Relaxed point defects in ZrCu2Ni2Al8 (Fmmm)

Each is one defect in a periodic cell, named by the atoms that it adds and removes. Nearby atoms may have rearranged, and its site needn't be the most stable one. Unless it was free, the lattice is the bulk crystal's, which may come from another functional.

One interstitial H atom (Al8Cu2HNi2Zr), relaxed in r2SCAN with the lattice free:
14
Lattice="0 0 5.0676 0 -6.019 -7.6015 6.0814 0 7.6015" pbc="T T T"
Cu 0.032 -3.017 -1.253
Al 1.419 -4.689 0.002
Al 3.993 -4.008 -0.006
Cu 0.032 -3.003 1.281
Al 4.726 -4.689 2.536
Al 2.153 -4.008 2.528
Al 3.993 -2.012 2.528
Al 1.419 -1.331 2.536
H 0.032 0 3.076
Zr 0.032 0 5.04
Al 2.153 -2.012 5.062
Al 4.726 -1.331 5.07
Ni 3.057 0 6.341
Ni 3.088 0 8.875
